Relaxed structures from a DFT study of the coincidence interface of Ir(111) with β-Si3N4(0001)

They can include metastable forms and reference structures, such as a clean host or a free molecule. Learned potentials proposed many of the starting structures, and made any amorphous part.

A periodic cell (Ir126N96Si72), relaxed in r2SCAN with the first 67 atoms held:
294
Lattice="13.5935 0 0 -6.7967 11.7723 0 -0.6622 -0.2067 22.9038" pbc="T T T"
Ir 10.735 1.868 0.918
Ir 0.954 4.197 0.899
Ir -2.969 6.338 0.912
Ir -0.175 1.789 0.972
Ir 5.171 1.795 0.965
Ir 9.219 4.051 1
Ir -0.32 6.565 0.985
Ir -3.002 11.196 0.97
Ir -0.253 11.193 0.964
Ir 3.691 4.161 1.117
Ir 6.486 4.155 1.113
Ir 7.773 6.46 1.059
Ir 2.485 6.605 1.05
Ir -4.312 8.729 1.108
Ir 1.13 8.877 1.1
Ir 5.256 11.116 1.055
Ir -5.702 11.151 1.111
Ir 2.544 11.29 1.099
Ir 2.469 1.737 1.224
Ir 7.839 1.787 1.21
Ir -1.621 4.132 1.164
Ir 5.148 6.513 1.187
Ir 6.515 8.815 1.185
Ir -1.596 8.893 1.208
Ir 3.842 8.855 1.173
Si 2.797 -0.15 20.527
N 4.523 0.003 20.493
N 11.264 1.145 20.53
N 2.027 1.412 20.499
N 6.979 1.462 20.493
Si 5.244 1.575 20.526
N 0.154 5.288 20.538
N 8.917 5.367 20.544
N -2.249 8.92 20.494
N 1.953 9.21 20.546
Si -1.275 10.36 20.513
Si -1.239 2.528 20.637
Si 9.57 3.732 20.637
N 4.636 4.958 20.591
Si -1.589 5.54 20.64
Si 2.742 7.613 20.641
N 6.962 9.413 20.576
N -2.284 3.933 20.745
Si 5.614 6.447 20.665
N 4.514 7.858 20.723
Si 5.185 9.518 20.65
N 8.872 -0.081 21.895
Si 10.645 0.282 21.908
N 4.719 2.359 21.942
N 2.426 3.825 21.91
Si 1.222 5.179 21.908
Si 8.481 6.345 21.916
N 6.786 6.453 21.904
N 2.162 6.594 21.884
N -4.546 8.063 21.905
Si 1.342 10.043 21.937
N -0.333 10.408 21.933
N 4.593 10.528 21.892
N -4.419 10.777 21.939
Si 7.887 1.444 21.959
Si 1.595 2.211 21.965
N -0.151 2.511 22.03
N 9.013 2.805 22.03
Si 4.23 4.003 21.976
N -2.12 6.487 22.029
Si -2.733 8.147 21.959
Si -5.604 9.538 21.964
Ir 11.979 1.023 3.169
Ir 1.07 5.693 3.163
Ir 9.271 5.686 3.175
Ir 1.076 0.988 3.331
Ir 3.857 0.971 3.271
Ir 6.497 0.971 3.272
Ir 9.276 1.029 3.334
Ir -0.264 3.343 3.317
Ir 5.146 3.343 3.278
Ir 7.898 3.364 3.315
Ir 10.624 3.361 3.332
Ir -1.614 5.698 3.305
Ir 3.775 5.707 3.31
Ir 6.527 5.683 3.319
Ir -2.971 8.035 3.341
Ir -0.253 8.049 3.303
Ir 7.902 8.028 3.301
Ir 2.437 8.074 3.301
Ir -4.335 10.392 3.275
Ir 1.107 10.439 3.261
Ir 6.547 10.42 3.333
Ir -1.629 10.462 3.267
Ir 3.836 10.451 3.296
Ir 2.428 3.342 3.357
Ir 5.169 8.058 3.356
Ir -0.279 0.204 5.543
Ir 2.437 0.209 5.507
Ir 5.166 0.211 5.513
Ir 7.901 0.212 5.458
Ir 10.631 0.201 5.516
Ir -1.626 2.543 5.505
Ir 1.082 2.555 5.538
Ir 3.808 2.555 5.513
Ir 6.542 2.556 5.5
Ir 9.268 2.583 5.529
Ir -2.979 4.941 5.491
Ir -0.239 4.917 5.501
Ir 2.447 4.933 5.495
Ir 5.15 4.903 5.506
Ir 7.893 4.941 5.511
Ir -4.359 7.265 5.487
Ir -1.608 7.259 5.489
Ir 1.123 7.272 5.505
Ir 3.8 7.277 5.538
Ir -5.699 9.623 5.514
Ir -2.992 9.621 5.49
Ir -0.266 9.634 5.479
Ir 2.455 9.633 5.501
Ir 6.531 7.263 5.552
Ir 5.182 9.629 5.554
Ir 5.184 1.772 7.702
Ir 7.927 1.788 7.695
Ir 10.652 1.787 7.748
Ir -1.604 4.146 7.683
Ir 1.095 4.143 7.73
Ir 3.804 4.127 7.726
Ir 6.548 4.132 7.661
Ir 9.283 4.171 7.718
Ir -3.04 6.529 7.728
Ir -0.254 6.493 7.677
Ir 5.155 6.459 7.725
Ir -1.625 8.828 7.656
Ir 1.093 8.835 7.678
Ir 3.793 8.832 7.731
Ir -2.982 11.175 7.659
Ir -0.192 11.248 7.673
Ir 2.477 11.197 7.678
Ir -0.272 1.753 7.781
Ir 2.469 1.75 7.764
Ir 7.896 6.515 7.806
Ir -4.352 8.827 7.761
Ir 6.516 8.837 7.762
Ir -5.714 11.211 7.758
Ir 2.42 6.486 7.868
Ir 5.173 11.162 7.86
Ir -1.499 10.417 9.709
Ir 7.969 3.333 9.819
Ir -1.67 5.808 9.783
Ir -0.292 8.036 9.831
Ir 9.293 0.982 9.858
Ir -0.25 3.269 9.939
Ir 2.44 3.33 9.871
Ir 5.178 3.301 9.879
Ir 5.08 7.981 9.879
Ir 1.152 10.384 9.891
Ir -4.336 10.451 9.885
Ir 3.915 0.915 9.958
Ir 11.907 0.93 10.016
Ir 1.149 1.042 10.038
Ir 6.7 0.971 9.967
Ir 10.666 3.41 9.972
Ir 3.777 5.57 10.014
Ir 6.54 5.679 9.972
Ir 9.223 5.801 10.042
Ir 7.841 8.103 10.018
Ir 6.574 10.411 10.048
Ir 0.972 5.627 10.103
Ir -2.944 8.189 10.087
Ir 2.316 7.998 10.191
Ir 3.785 10.345 10.205
N 2.162 9.655 11.508
Si 5.084 1.779 11.944
Ir 6.687 3.716 11.885
N 7.009 9.309 11.906
N 11.58 1.092 12.045
N 1.699 1.231 12.045
Si -1.164 2.574 12.028
Si 9.428 3.747 11.997
Si -1.557 5.531 12.033
N 4.788 7.802 12.012
N -2.33 8.866 12.018
Si 5.245 9.504 11.984
Si -1.44 10.345 11.965
Si -4.221 11.533 11.992
N 4.319 0.155 12.061
N 6.802 1.517 12.077
N -2.371 3.875 12.063
N 0.161 5.448 12.057
N 8.953 5.381 12.081
Si 5.771 6.233 12.056
Si 3.21 6.93 12.053
N 4.185 5.418 12.192
N 9.064 0.048 13.219
Si 1.543 10.216 13.173
Si 10.865 0.212 13.312
N 2.177 3.913 13.32
N -0.249 10.353 13.273
Si 7.971 1.415 13.363
Si 1.455 2.292 13.361
N 4.69 2.649 13.418
N 8.984 2.859 13.431
Si 3.87 4.211 13.436
Si 1.147 5.353 13.414
Si 8.382 6.252 13.434
N -2.103 6.402 13.444
N -4.57 7.858 13.371
Si -2.821 8.008 13.385
Si -5.592 9.279 13.354
N 4.748 10.354 13.416
N -0.241 2.613 13.49
N 6.631 6.383 13.534
N 2.22 6.766 13.455
N -4.576 10.678 13.453
N 1.997 9.325 14.678
N 4.515 0.024 14.753
N 11.317 1.05 14.808
N 2.005 1.447 14.814
N 6.989 1.454 14.821
Si 5.225 1.661 14.816
N -2.309 3.929 14.846
Si 2.72 7.702 14.811
N 4.495 7.864 14.802
N -2.265 8.891 14.814
N 6.992 9.288 14.813
Si 5.237 9.479 14.838
Si -1.233 10.337 14.769
Si -4.061 11.599 14.824
Si -1.262 2.505 14.867
Si 9.532 3.746 14.862
N 4.482 5.012 14.875
N 0.177 5.397 14.866
N 8.827 5.359 14.876
Si -1.587 5.551 14.869
Si 5.547 6.435 14.894
N 9.042 0.013 16.206
Si 10.809 0.194 16.238
Si 7.996 1.444 16.248
Si 1.517 2.322 16.249
Si 1.528 10.166 16.173
N -0.238 10.326 16.202
N -0.253 2.484 16.295
N 4.748 2.519 16.258
N 9.026 2.887 16.291
N 2.237 3.95 16.263
Si 4 4.134 16.295
Si 1.193 5.394 16.272
Si 8.318 6.237 16.289
N -2.065 6.425 16.3
N 6.546 6.412 16.318
N 2.21 6.855 16.262
N -4.555 7.859 16.266
Si -2.787 8.047 16.253
Si -5.603 9.291 16.252
N 4.742 10.347 16.271
N -4.569 10.741 16.257
N 4.514 0.01 17.648
N 2.011 9.299 17.64
N 11.318 1.048 17.683
N 2.007 1.449 17.681
N 7.006 1.46 17.68
Si 5.233 1.632 17.683
Si -1.245 2.495 17.731
Si 9.542 3.749 17.732
N 4.523 4.984 17.73
N 0.201 5.397 17.707
N 8.8 5.36 17.716
Si -1.567 5.556 17.735
Si 2.742 7.68 17.707
N 4.507 7.863 17.734
N -2.267 8.897 17.679
N 6.994 9.317 17.698
Si 5.224 9.484 17.72
Si -1.234 10.346 17.653
Si -4.052 11.597 17.682
N -2.287 3.933 17.753
Si 5.554 6.434 17.753
N 9.05 0.002 19.144
Si 10.815 0.196 19.118
Si 8.013 1.447 19.108
Si 1.519 2.32 19.116
N 4.744 2.499 19.115
Si 1.2 5.38 19.131
Si 8.319 6.234 19.142
N 2.246 6.809 19.138
Si -2.787 8.036 19.111
Si -5.607 9.314 19.139
Si 1.522 10.144 19.099
N -0.237 10.334 19.085
N 4.725 10.348 19.149
N -4.555 10.738 19.111
N -0.253 2.483 19.17
N 9.039 2.896 19.169
N 2.251 3.945 19.176
Si 4.031 4.12 19.161
N -2.05 6.418 19.173
N 6.561 6.434 19.171
N -4.56 7.861 19.168

A periodic cell (Ir126N96Si72), relaxed in r2SCAN with the first 67 atoms held:
294
Lattice="13.5935 0 0 -6.7967 11.7723 0 -0.6622 -0.2067 22.9038" pbc="T T T"
Ir 10.735 1.868 0.918
Ir 0.954 4.197 0.899
Ir -2.969 6.338 0.912
Ir -0.175 1.789 0.972
Ir 5.171 1.795 0.965
Ir 9.219 4.051 1
Ir -0.32 6.565 0.985
Ir -3.002 11.196 0.97
Ir -0.253 11.193 0.964
Ir 3.691 4.161 1.117
Ir 6.486 4.155 1.113
Ir 7.773 6.46 1.059
Ir 2.485 6.605 1.05
Ir -4.312 8.729 1.108
Ir 1.13 8.877 1.1
Ir 5.256 11.116 1.055
Ir -5.702 11.151 1.111
Ir 2.544 11.29 1.099
Ir 2.469 1.737 1.224
Ir 7.839 1.787 1.21
Ir -1.621 4.132 1.164
Ir 5.148 6.513 1.187
Ir 6.515 8.815 1.185
Ir -1.596 8.893 1.208
Ir 3.842 8.855 1.173
Si 2.797 -0.15 20.527
N 4.523 0.003 20.493
N 11.264 1.145 20.53
N 2.027 1.412 20.499
N 6.979 1.462 20.493
Si 5.244 1.575 20.526
N 0.154 5.288 20.538
N 8.917 5.367 20.544
N -2.249 8.92 20.494
N 1.953 9.21 20.546
Si -1.275 10.36 20.513
Si -1.239 2.528 20.637
Si 9.57 3.732 20.637
N 4.636 4.958 20.591
Si -1.589 5.54 20.64
Si 2.742 7.613 20.641
N 6.962 9.413 20.576
N -2.284 3.933 20.745
Si 5.614 6.447 20.665
N 4.514 7.858 20.723
Si 5.185 9.518 20.65
N 8.872 -0.081 21.895
Si 10.645 0.282 21.908
N 4.719 2.359 21.942
N 2.426 3.825 21.91
Si 1.222 5.179 21.908
Si 8.481 6.345 21.916
N 6.786 6.453 21.904
N 2.162 6.594 21.884
N -4.546 8.063 21.905
Si 1.342 10.043 21.937
N -0.333 10.408 21.933
N 4.593 10.528 21.892
N -4.419 10.777 21.939
Si 7.887 1.444 21.959
Si 1.595 2.211 21.965
N -0.151 2.511 22.03
N 9.013 2.805 22.03
Si 4.23 4.003 21.976
N -2.12 6.487 22.029
Si -2.733 8.147 21.959
Si -5.604 9.538 21.964
Ir 11.983 1.021 3.167
Ir 1.076 5.69 3.168
Ir 9.273 5.684 3.177
Ir 1.081 0.986 3.331
Ir 3.859 0.97 3.271
Ir 6.5 0.97 3.272
Ir 9.281 1.024 3.329
Ir -0.257 3.341 3.314
Ir 5.149 3.342 3.279
Ir 7.903 3.361 3.312
Ir 10.63 3.36 3.331
Ir -1.608 5.696 3.302
Ir 3.778 5.706 3.311
Ir 6.529 5.682 3.319
Ir -2.968 8.031 3.34
Ir -0.248 8.046 3.301
Ir 7.906 8.027 3.302
Ir 2.443 8.071 3.302
Ir -4.33 10.39 3.275
Ir 1.111 10.434 3.259
Ir 3.84 10.447 3.295
Ir 6.552 10.418 3.333
Ir -1.625 10.464 3.271
Ir 2.435 3.339 3.362
Ir 5.173 8.056 3.357
Ir 7.906 0.205 5.449
Ir -0.271 0.2 5.543
Ir 2.444 0.207 5.509
Ir 5.172 0.212 5.521
Ir 10.64 0.198 5.512
Ir -1.617 2.539 5.5
Ir 1.089 2.551 5.54
Ir 3.817 2.552 5.518
Ir 6.546 2.552 5.495
Ir 9.276 2.579 5.52
Ir -2.969 4.938 5.487
Ir -0.225 4.914 5.497
Ir 2.465 4.926 5.513
Ir 5.161 4.897 5.511
Ir 7.901 4.939 5.505
Ir -4.354 7.263 5.49
Ir -1.601 7.255 5.487
Ir 1.132 7.267 5.505
Ir 3.812 7.269 5.547
Ir -5.693 9.621 5.516
Ir -2.986 9.618 5.49
Ir -0.261 9.63 5.476
Ir 2.463 9.628 5.499
Ir 6.539 7.26 5.554
Ir 5.189 9.626 5.553
Ir 5.195 1.778 7.717
Ir 7.934 1.771 7.671
Ir 10.661 1.785 7.738
Ir -1.59 4.141 7.672
Ir 1.11 4.141 7.737
Ir 3.82 4.12 7.741
Ir 6.559 4.127 7.664
Ir 9.3 4.162 7.698
Ir 5.171 6.449 7.734
Ir -3.035 6.524 7.73
Ir -0.244 6.488 7.674
Ir -1.618 8.823 7.652
Ir 1.1 8.831 7.676
Ir 3.799 8.827 7.729
Ir -2.976 11.172 7.66
Ir -0.181 11.244 7.674
Ir 2.486 11.19 7.67
Ir -0.263 1.749 7.778
Ir 2.481 1.752 7.766
Ir 7.897 6.516 7.8
Ir -4.345 8.826 7.758
Ir 6.522 8.836 7.763
Ir -5.706 11.21 7.76
Ir 2.432 6.483 7.879
Ir 5.18 11.16 7.861
Ir -1.491 10.413 9.706
Ir 9.294 0.978 9.842
Ir 7.963 3.313 9.751
Ir -1.658 5.802 9.778
Ir -0.284 8.033 9.826
Ir 3.917 0.916 9.938
Ir -0.238 3.267 9.935
Ir 2.459 3.322 9.883
Ir 5.089 7.982 9.884
Ir -4.33 10.446 9.89
Ir 1.158 10.385 9.888
Ir 11.91 0.932 10.015
Ir 1.156 1.039 10.037
Ir 6.697 0.976 9.965
Ir 5.244 3.309 10.015
Ir 10.675 3.403 9.976
Ir 3.796 5.561 10.029
Ir 6.557 5.646 10.001
Ir 9.23 5.789 10.013
Ir 7.857 8.101 10.007
Ir 6.582 10.408 10.048
Ir 0.989 5.626 10.102
Ir -2.937 8.185 10.081
Ir 2.32 7.999 10.186
Ir 3.793 10.351 10.201
N 2.164 9.656 11.511
Si 5.06 1.823 11.949
N 6.991 9.326 11.918
N 1.704 1.238 12.05
Si -1.129 2.576 12.025
Si 9.548 3.734 11.966
Si -1.516 5.569 12.023
Si 5.751 6.333 12.034
Si 3.203 6.922 12.045
N 4.76 7.839 12.027
N -2.334 8.882 12.022
Si 5.232 9.536 11.981
Si -1.444 10.362 11.959
Si -4.213 11.542 11.989
N 4.327 0.178 12.05
N 11.572 1.12 12.053
N 6.79 1.602 12.055
Ir 7.156 3.759 12.061
N -2.313 3.908 12.092
N 8.771 5.294 12.067
N 0.187 5.479 12.061
N 4.229 5.425 12.203
N 9.056 0.055 13.214
Si 1.541 10.21 13.165
Si 10.865 0.225 13.31
N 2.188 3.923 13.321
Si -5.6 9.29 13.347
N -0.25 10.375 13.271
Si 7.937 1.376 13.364
Si 1.468 2.298 13.365
N 4.654 2.635 13.439
N 8.88 2.913 13.395
Si 3.885 4.212 13.439
Si 1.157 5.355 13.42
Si 8.351 6.264 13.447
N -2.129 6.401 13.433
N -4.579 7.852 13.353
Si -2.827 8.018 13.379
N 4.741 10.372 13.423
N -0.23 2.619 13.501
N 6.608 6.373 13.521
N 2.233 6.761 13.459
N -4.573 10.679 13.451
N 1.991 9.326 14.674
N 4.506 0.02 14.756
N 11.294 1.067 14.808
N 2.002 1.447 14.82
N 6.972 1.447 14.818
Si 5.196 1.66 14.816
N -2.334 3.928 14.837
Si 2.721 7.706 14.81
N 4.494 7.872 14.806
N -2.27 8.891 14.812
N 6.989 9.29 14.811
Si 5.234 9.488 14.838
Si -1.239 10.341 14.767
Si -4.068 11.599 14.825
Si -1.267 2.51 14.866
Si 9.506 3.77 14.875
N 4.483 5.014 14.883
N 0.166 5.4 14.863
N 8.81 5.374 14.878
Si -1.599 5.554 14.861
Si 5.532 6.437 14.897
N 9.034 0.014 16.201
Si 10.8 0.199 16.239
Si 7.983 1.439 16.248
Si 1.521 10.165 16.171
N -0.244 10.327 16.2
Si 1.51 2.323 16.251
N -0.262 2.489 16.295
N 4.74 2.519 16.264
N 9.006 2.892 16.285
N 2.229 3.953 16.262
Si 3.994 4.135 16.299
Si 1.186 5.397 16.271
Si 8.308 6.251 16.299
N -2.075 6.423 16.294
N 6.54 6.418 16.316
N 2.205 6.858 16.26
N -4.559 7.865 16.261
Si -2.791 8.049 16.252
Si -5.608 9.298 16.252
N 4.74 10.355 16.271
N -4.575 10.743 16.258
N 4.51 0.01 17.648
N 2.007 9.301 17.637
N 11.31 1.052 17.682
N 2.001 1.45 17.681
N 7 1.459 17.68
Si 5.226 1.633 17.686
Si -1.251 2.496 17.732
Si 9.536 3.751 17.733
N -2.294 3.934 17.747
N 4.519 4.986 17.732
N 0.195 5.4 17.706
N 8.795 5.362 17.715
Si -1.572 5.557 17.733
Si 2.738 7.681 17.706
N 4.503 7.866 17.733
N -2.269 8.896 17.677
N 6.99 9.319 17.697
Si 5.221 9.487 17.72
Si -1.238 10.347 17.653
Si -4.057 11.599 17.682
Si 5.548 6.436 17.755
N 9.048 0.002 19.141
Si 10.812 0.197 19.12
Si 8.01 1.445 19.109
Si 1.517 2.321 19.118
N 4.741 2.5 19.116
Si 1.197 5.381 19.132
Si 8.317 6.235 19.145
N 2.243 6.811 19.137
Si -2.789 8.036 19.112
Si -5.61 9.315 19.139
Si 1.52 10.144 19.1
N -0.239 10.334 19.083
N 4.724 10.35 19.148
N -4.557 10.738 19.11
N -0.256 2.484 19.168
N 9.036 2.896 19.167
N 2.249 3.946 19.174
Si 4.029 4.121 19.164
N -2.054 6.417 19.171
N 6.559 6.435 19.169
N -4.562 7.862 19.164

A slab (Ir125N96Si72), relaxed in r2SCAN with the first 67 atoms held:
293
Lattice="13.5935 0 0 -6.7967 11.7723 0 0 0 34.0669" pbc="T T F"
N 4.523 0.003 17.279
N 11.264 1.145 17.315
N 2.027 1.412 17.285
N 6.979 1.462 17.278
Si 5.244 1.575 17.312
N 0.154 5.288 17.324
N 8.917 5.367 17.329
N -2.249 8.92 17.28
N 1.953 9.21 17.332
Si -1.275 10.36 17.299
Si -3.999 11.622 17.312
Si -1.239 2.528 17.423
Si 9.57 3.732 17.423
N 4.636 4.958 17.377
Si -1.589 5.54 17.426
Si 2.742 7.613 17.427
N 6.962 9.413 17.362
Si 5.185 9.518 17.436
N 11.31 3.933 17.531
Si 5.614 6.447 17.45
N 4.514 7.858 17.509
Si 10.645 0.282 18.693
Si 7.887 1.444 18.745
N 4.719 2.359 18.728
N 2.426 3.825 18.696
Si 1.222 5.179 18.694
Si 8.481 6.345 18.702
N 6.786 6.453 18.69
N 2.162 6.594 18.67
N -4.546 8.063 18.69
Si -2.733 8.147 18.744
Si 7.99 9.538 18.75
Si 1.342 10.043 18.723
N -0.333 10.408 18.718
N 4.593 10.528 18.678
N -4.419 10.777 18.724
N 2.075 11.692 18.681
Si 1.595 2.211 18.751
N -0.151 2.511 18.815
N 9.013 2.805 18.815
Si 4.23 4.003 18.761
N -2.12 6.487 18.815
Ir 10.073 1.661 20.608
Ir 0.292 3.991 20.589
Ir 9.962 6.132 20.602
Ir -0.837 1.582 20.661
Ir 4.509 1.588 20.654
Ir 8.557 3.845 20.689
Ir 7.111 6.253 20.749
Ir -0.983 6.359 20.674
Ir 1.822 6.399 20.74
Ir 4.593 10.91 20.745
Ir -3.664 10.989 20.659
Ir -0.915 10.986 20.653
Ir 5.824 3.948 20.803
Ir 3.029 3.954 20.806
Ir 8.62 8.522 20.797
Ir 0.468 8.67 20.789
Ir 7.229 10.944 20.8
Ir 1.882 11.083 20.789
Ir 1.807 1.53 20.913
Ir 7.177 1.58 20.899
Ir 11.31 3.925 20.854
Ir 4.486 6.306 20.876
Ir 3.18 8.649 20.862
Ir 5.853 8.608 20.875
Ir -2.258 8.686 20.898
Ir -1.106 10.44 6.437
Ir 9.344 1.174 6.462
Ir 2.233 3.499 6.481
Ir -0.365 7.927 6.457
Ir -2.024 6.07 6.581
Ir 4.069 0.728 6.724
Ir -0.268 3.082 6.71
Ir 7.965 3.4 6.702
Ir 6.444 5.644 6.68
Ir 4.864 7.792 6.729
Ir -4.494 10.409 6.743
Ir 5.112 3.163 6.788
Ir 10.672 3.533 6.763
Ir 6.858 1.109 6.938
Ir 3.781 5.358 6.947
Ir 1.319 10.678 6.878
Ir 11.742 0.909 6.963
Ir 1.369 1.14 6.983
Ir 0.731 5.566 7.036
Ir 9.02 5.895 7.042
Ir 2.129 8.04 7.088
Ir -2.874 8.471 7.08
Ir 3.854 10.227 7.099
Ir 7.504 8.04 7.206
Ir 6.572 10.684 7.171
N 2.169 9.658 8.274
N 4.379 0.125 8.716
Si 5.126 1.836 8.718
Si 9.32 3.714 8.693
Si 5.809 6.328 8.742
N 6.955 9.288 8.716
Si -1.315 10.409 8.672
Si -4.157 11.481 8.749
Si -1.162 2.619 8.788
N 11.2 3.909 8.765
Si -1.666 5.568 8.751
Si 3.162 6.837 8.782
N 4.708 7.783 8.783
Si 5.173 9.507 8.806
N 11.549 1.137 8.886
N 1.849 1.237 8.876
N 6.779 1.318 8.882
N 0.063 5.43 8.861
N 8.97 5.387 8.91
N -2.337 9.02 8.863
N 4.289 5.359 8.969
N 9.078 0.036 10.044
Si 1.558 10.22 9.999
Si 10.848 0.205 10.14
Si 7.969 1.407 10.121
N 2.189 3.926 10.101
N -0.214 10.324 10.053
Si 1.487 2.311 10.155
N -0.224 2.618 10.247
N 4.676 2.603 10.202
N 8.947 2.865 10.164
Si 3.907 4.167 10.208
Si 1.131 5.334 10.199
Si 8.372 6.266 10.23
N -2.116 6.444 10.197
N 2.225 6.718 10.225
N 9.022 7.876 10.157
Si -2.826 8.052 10.183
Si 7.999 9.284 10.172
N 4.734 10.35 10.248
N -4.577 10.675 10.223
N 6.625 6.33 10.251
N 4.517 0.01 11.496
N 2.01 9.299 11.469
Si -1.224 10.333 11.537
N 11.325 1.056 11.608
N 2.002 1.445 11.604
N 6.99 1.444 11.589
Si 5.227 1.65 11.582
Si -1.256 2.514 11.634
Si 9.515 3.738 11.596
N 11.278 3.933 11.573
N 4.49 4.989 11.645
N 0.163 5.394 11.643
Si -1.601 5.56 11.623
Si 5.553 6.398 11.639
Si 2.73 7.672 11.578
N 4.507 7.84 11.558
N -2.264 8.898 11.609
N 6.99 9.284 11.612
Si 5.231 9.464 11.647
Si -4.059 11.599 11.6
N 8.827 5.365 11.652
N 9.046 0.004 12.993
Si 10.811 0.193 13.034
Si 7.996 1.439 13.017
Si 1.514 2.319 13.037
N 4.745 2.506 13.033
N 9.027 2.886 13.047
N 2.234 3.946 13.042
N 2.216 6.843 13.037
N 9.04 7.857 13.049
Si -2.786 8.044 13.042
Si 7.995 9.29 13.05
Si 1.534 10.156 12.963
N -0.234 10.321 12.977
N -4.568 10.74 13.036
N -0.255 2.492 13.069
Si 4.001 4.122 13.071
Si 1.19 5.387 13.051
Si 8.319 6.231 13.07
N -2.068 6.422 13.068
N 6.547 6.403 13.074
N 4.741 10.339 13.07
N 4.516 0.007 14.421
N 2.01 9.291 14.427
Si -1.231 10.343 14.432
N 11.322 1.046 14.472
N 2.003 1.446 14.466
N 7.01 1.459 14.456
Si 5.236 1.63 14.461
Si -1.245 2.496 14.51
Si 9.539 3.743 14.498
N 11.304 3.931 14.517
N 4.526 4.977 14.504
N 0.2 5.397 14.486
N 8.798 5.356 14.495
Si -1.568 5.553 14.509
Si 5.557 6.426 14.521
Si 2.744 7.672 14.486
N 4.509 7.856 14.508
N -2.264 8.893 14.464
N 6.996 9.313 14.489
Si 5.225 9.478 14.515
Si -4.05 11.596 14.464
N 9.05 0 15.927
Si 10.814 0.195 15.908
Si 8.012 1.446 15.89
Si 1.518 2.32 15.902
N 4.746 2.496 15.895
N 9.041 2.896 15.945
Si 4.034 4.119 15.943
Si 1.199 5.379 15.915
Si 8.319 6.229 15.925
N 6.559 6.43 15.946
N 2.247 6.807 15.921
Si -2.785 8.033 15.897
Si 7.989 9.311 15.929
Si 1.522 10.142 15.885
N -0.237 10.333 15.867
N 4.725 10.346 15.937
N -4.553 10.736 15.894
N -0.254 2.485 15.95
N 2.252 3.944 15.957
N -2.05 6.414 15.951
N 9.035 7.858 15.951
Ir 11.308 0.817 22.874
Ir 0.408 5.486 22.868
Ir 8.61 5.486 22.875
Ir 0.424 0.789 23.022
Ir 3.19 0.768 22.978
Ir 5.829 0.766 22.974
Ir 8.594 0.816 23.041
Ir -0.938 3.145 23.026
Ir 1.765 3.137 23.049
Ir 4.483 3.142 22.987
Ir 7.23 3.149 23.019
Ir 9.953 3.154 23.028
Ir -2.281 5.49 23.025
Ir 3.116 5.498 22.999
Ir 5.863 5.469 23.009
Ir -3.628 7.836 23.042
Ir -0.925 7.849 23.013
Ir 7.244 7.827 22.997
Ir 1.765 7.875 23
Ir 4.507 7.854 23.049
Ir -4.993 10.186 22.985
Ir 0.443 10.233 22.979
Ir 3.164 10.236 22.993
Ir 5.896 10.219 23.01
Ir -2.29 10.255 22.975
Ir 1.788 -0.001 25.204
Ir 4.509 0.006 25.245
Ir 7.223 0.013 25.178
Ir 9.963 0.005 25.191
Ir 12.655 -0.001 25.204
Ir 11.3 2.345 25.194
Ir 0.421 2.35 25.213
Ir 3.146 2.352 25.185
Ir 5.865 2.364 25.203
Ir 8.584 2.373 25.211
Ir -0.912 4.717 25.193
Ir 1.782 4.73 25.196
Ir 4.498 4.711 25.189
Ir 7.227 4.725 25.202
Ir 9.937 4.728 25.193
Ir -2.273 7.066 25.207
Ir 0.441 7.065 25.198
Ir 3.137 7.073 25.198
Ir 5.87 7.057 25.2
Ir 8.579 7.055 25.193
Ir -3.638 9.424 25.18
Ir -0.922 9.425 25.198
Ir 1.792 9.435 25.184
Ir 4.516 9.431 25.2
Ir 7.236 9.416 25.189
Ir 1.79 1.578 27.375
Ir 4.498 1.588 27.368
Ir 7.23 1.573 27.372
Ir 9.952 1.582 27.364
Ir 12.653 1.574 27.376
Ir 0.421 3.931 27.365
Ir 3.146 3.928 27.361
Ir 5.855 3.932 27.364
Ir 8.593 3.939 27.373
Ir 11.306 3.93 27.355
Ir -0.922 6.275 27.371
Ir 1.791 6.285 27.377
Ir 4.502 6.277 27.367
Ir 7.227 6.286 27.377
Ir 9.951 6.276 27.363
Ir -2.289 8.638 27.37
Ir 0.439 8.648 27.361
Ir 3.146 8.648 27.366
Ir 5.877 8.637 27.367
Ir 8.591 8.637 27.36
Ir -3.654 10.977 27.366
Ir -0.91 10.995 27.365
Ir 1.789 10.997 27.357
Ir 4.506 10.992 27.378
Ir 7.231 10.981 27.365
